Relaxed structures: In0.25Al0.5625Ga0.1875As/GaSb on InAs0.25P0.75(001)

Each layer is strained to the substrate's lattice, and an alloy is one quasirandom cell.

Bulk In0.25Al0.5625Ga0.1875As, strained in its (001) plane (9 Al, 16 As, 3 Ga and 4 In atoms), relaxed in r2SCAN+rVV10:
32
Lattice="8.3934 0 0 0 8.3934 0 0 0 11.174" pbc="T T T"
Al 4.182 4.244 0.668
Ga 0.017 4.252 0.668
In 0.012 8.347 0.674
Al 4.18 8.342 0.676
As 2.102 4.308 2.035
As 6.295 4.293 2.01
As 2.196 8.289 2.118
As 6.197 8.299 2.092
In 2.114 2.122 3.517
In 6.28 2.119 3.513
Al 2.112 6.279 3.511
Ga 6.279 6.278 3.509
As 0.012 6.3 4.869
As 4.182 6.278 4.897
As -0.001 2.098 5.056
As 4.199 2.099 5.09
Ga 0.019 4.245 6.304
Al 4.185 4.235 6.306
Al 4.182 8.342 6.318
Al 0.013 8.351 6.314
As 6.286 4.301 7.6
As 6.296 8.284 7.623
As 2.115 4.208 7.685
As 2.096 8.383 7.708
Al 2.113 6.279 9.049
Al 6.28 6.277 9.046
Al 2.114 2.116 9.068
In 6.274 2.111 9.058
As 0 6.202 10.337
As 4.196 6.293 10.423
As 0.093 2.196 10.476
As 4.099 2.096 10.563

Bulk GaSb, strained in its (001) plane (GaSb), relaxed in r2SCAN+rVV10:
{"group": "I-4m2", "cell": {"a": 4.197, "c": 6.26}, "sites": [["Ga", "2a", 0, 0, 0], ["Sb", "2d", 0, 0.5, 0.75]]}

A superlattice of the two layers (12 Al, 24 As, 29 Ga, 7 In and 24 Sb atoms), relaxed in r2SCAN:
96
Lattice="8.3934 0 0 0 8.3934 0 0 0 35.5672" pbc="T T T"
Al 4.199 4.241 0.681
Ga 8.391 4.246 0.654
Al 4.2 8.349 0.692
In 8.392 8.356 0.67
As 2.094 4.296 2.017
As 6.299 4.301 2.03
As 2.192 8.298 2.105
As 6.206 8.293 2.116
In 2.112 2.122 3.521
In 6.282 2.121 3.525
Al 2.111 6.277 3.493
Ga 6.283 6.278 3.53
As 0.023 6.3 4.867
As 4.172 6.276 4.892
As 0.002 2.097 5.059
As 4.196 2.102 5.092
Ga 0.023 4.245 6.301
Al 4.182 4.237 6.303
Al 4.179 8.342 6.31
Al 0.018 8.35 6.31
As 6.286 4.303 7.589
As 6.296 8.285 7.608
As 2.116 4.208 7.679
As 2.097 8.385 7.697
In 6.276 2.111 9.044
Al 2.114 6.283 9.031
Al 6.281 6.281 9.029
Al 2.115 2.116 9.053
As 0.002 6.209 10.312
As 4.195 6.295 10.397
As 4.097 2.096 10.544
As 0.097 2.194 10.459
Al 4.18 4.248 11.811
Ga 0.022 4.258 11.811
In 0.018 8.345 11.832
Al 4.177 8.34 11.823
As 6.295 4.294 13.139
As 2.104 4.318 13.182
As 6.192 8.298 13.232
As 2.204 8.279 13.277
In 2.117 2.126 14.647
In 6.275 2.124 14.637
Ga 6.277 6.273 14.637
Al 2.115 6.275 14.678
As 4.205 6.267 16.047
As 8.383 6.29 16.006
As 4.2 2.115 16.213
As 8.389 2.1 16.167
Ga 8.385 4.232 17.443
Ga 8.385 8.355 17.435
Ga 4.203 4.232 17.489
Ga 4.203 8.352 17.451
Sb 2.086 4.22 19.017
Sb 6.305 4.217 19.03
Sb 2.093 8.367 19.002
Sb 6.298 8.37 19.014
Ga 2.094 2.094 20.543
Ga 6.298 2.093 20.554
Ga 2.093 6.297 20.592
Ga 6.298 6.297 20.599
Sb 0.002 2.094 22.12
Sb 4.193 2.096 22.114
Sb 4.194 6.295 22.145
Sb 0.001 6.295 22.152
Ga 0 0.007 23.693
Ga 4.194 0.007 23.692
Ga 0 4.186 23.694
Ga 4.194 4.187 23.692
Sb 2.095 0.001 25.252
Sb 6.296 0.001 25.25
Sb 2.097 4.194 25.257
Sb 6.294 4.194 25.255
Ga 2.094 2.095 26.812
Ga 6.298 2.094 26.811
Ga 2.094 6.298 26.818
Ga 6.298 6.298 26.817
Sb -0.001 2.098 28.376
Sb 4.196 2.085 28.359
Sb 0 6.296 28.392
Sb 4.196 6.306 28.376
Ga 4.196 0.01 29.949
Ga 0 4.187 29.948
Ga 4.196 4.185 29.899
Ga 0 0.011 29.952
Sb 2.099 0.019 31.518
Sb 6.294 0.017 31.514
Sb 2.123 4.179 31.48
Sb 6.271 4.18 31.477
Ga 2.124 6.279 33.025
Ga 6.269 6.279 33.023
Ga 2.126 2.116 33.097
Ga 6.271 2.115 33.088
Sb 8.393 6.218 34.522
Sb 8.39 2.187 34.615
Sb 4.197 6.297 34.611
Sb 4.204 2.097 34.706
